Relaxed crystal structures

La7Os4C9 (C2/m), relaxed in r2SCAN:
{"group": "C2/m", "cell": {"a": 12.021, "b": 5.44, "c": 11.978, "beta": 110.84}, "sites": [["La", "2a", 0, 0, 0], ["La", "4i", 0.1395, 0, 0.6174], ["La", "4i", 0.145, 0, 0.3211], ["La", "4i", 0.3725, 0, 0.1561], ["Os", "4i", 0.3589, 0, 0.8587], ["Os", "4i", 0.4348, 0, 0.5722], ["C", "2b", 0, 0.5, 0], ["C", "4i", 0.0809, 0, 0.8209], ["C", "4i", 0.1982, 0, 0.8553], ["C", "4i", 0.3865, 0, 0.7101], ["C", "4i", 0.393, 0, 0.3887]]}

Sc2OsC2 (Immm), relaxed in r2SCAN:
{"group": "Immm", "cell": {"a": 7.63, "b": 4.475, "c": 3.478}, "sites": [["Os", "2a", 0, 0, 0], ["Sc", "4f", 0.206, 0.5, 0], ["C", "4h", 0, 0.3265, 0.5]]}

ScOsC2 (Cmcm), relaxed in r2SCAN:
{"group": "Cmcm", "cell": {"a": 4.308, "b": 8.516, "c": 5.206}, "sites": [["Os", "4a", 0, 0, 0], ["Sc", "4c", 0, 0.3152, 0.25], ["C", "8g", 0.3405, 0.0867, 0.25]]}

YOsC2 (Cmcm), no spin, relaxed in r2SCAN:
{"group": "Cmcm", "cell": {"a": 4.379, "b": 9.199, "c": 5.204}, "sites": [["Os", "4a", 0, 0, 0], ["Y", "4c", 0, 0.3161, 0.25], ["C", "8g", 0.342, 0.0828, 0.25]]}

Sc4OsC4 (Pmmm), relaxed in r2SCAN:
{"group": "Pmmm", "cell": {"a": 3.36, "b": 4.543, "c": 7.715}, "sites": [["Os", "1a", 0, 0, 0], ["Sc", "1f", 0.5, 0.5, 0], ["Sc", "2s", 0.5, 0, 0.2895], ["Sc", "1g", 0, 0.5, 0.5], ["C", "4u", 0, 0.3426, 0.2034]]}

Sc4OsC5 (Pmmm), relaxed in r2SCAN:
{"group": "Pmmm", "cell": {"a": 3.444, "b": 4.474, "c": 7.911}, "sites": [["Os", "1a", 0, 0, 0], ["Sc", "1f", 0.5, 0.5, 0], ["Sc", "2s", 0.5, 0, 0.3056], ["Sc", "1g", 0, 0.5, 0.5], ["C", "4u", 0, 0.3458, 0.1849], ["C", "1c", 0, 0, 0.5]]}

Lu3OsC4 (Immm), relaxed in r2SCAN:
{"group": "Immm", "cell": {"a": 3.552, "b": 4.535, "c": 12.76}, "sites": [["Os", "2a", 0, 0, 0], ["Lu", "2c", 0.5, 0.5, 0], ["Lu", "4j", 0.5, 0, 0.1887], ["C", "8l", 0, 0.3388, 0.1263]]}

LaMoC2 (P63/mmc), relaxed in r2SCAN:
{"group": "P6_3/mmc", "cell": {"a": 3.501, "c": 10.862}, "sites": [["La", "2a", 0, 0, 0], ["Mo", "2c", "1/3", "2/3", 0.25], ["C", "4f", "1/3", "2/3", 0.679]]}

LaVC2 (P63/mmc), no spin, relaxed in r2SCAN:
{"group": "P6_3/mmc", "cell": {"a": 3.4, "c": 10.828}, "sites": [["La", "2a", 0, 0, 0], ["V", "2c", "1/3", "2/3", 0.25], ["C", "4f", "1/3", "2/3", 0.6798]]}

LaNbC2 (P63/mmc), relaxed in r2SCAN:
{"group": "P6_3/mmc", "cell": {"a": 3.58, "c": 10.903}, "sites": [["La", "2a", 0, 0, 0], ["Nb", "2c", "1/3", "2/3", 0.25], ["C", "4f", "1/3", "2/3", 0.676]]}
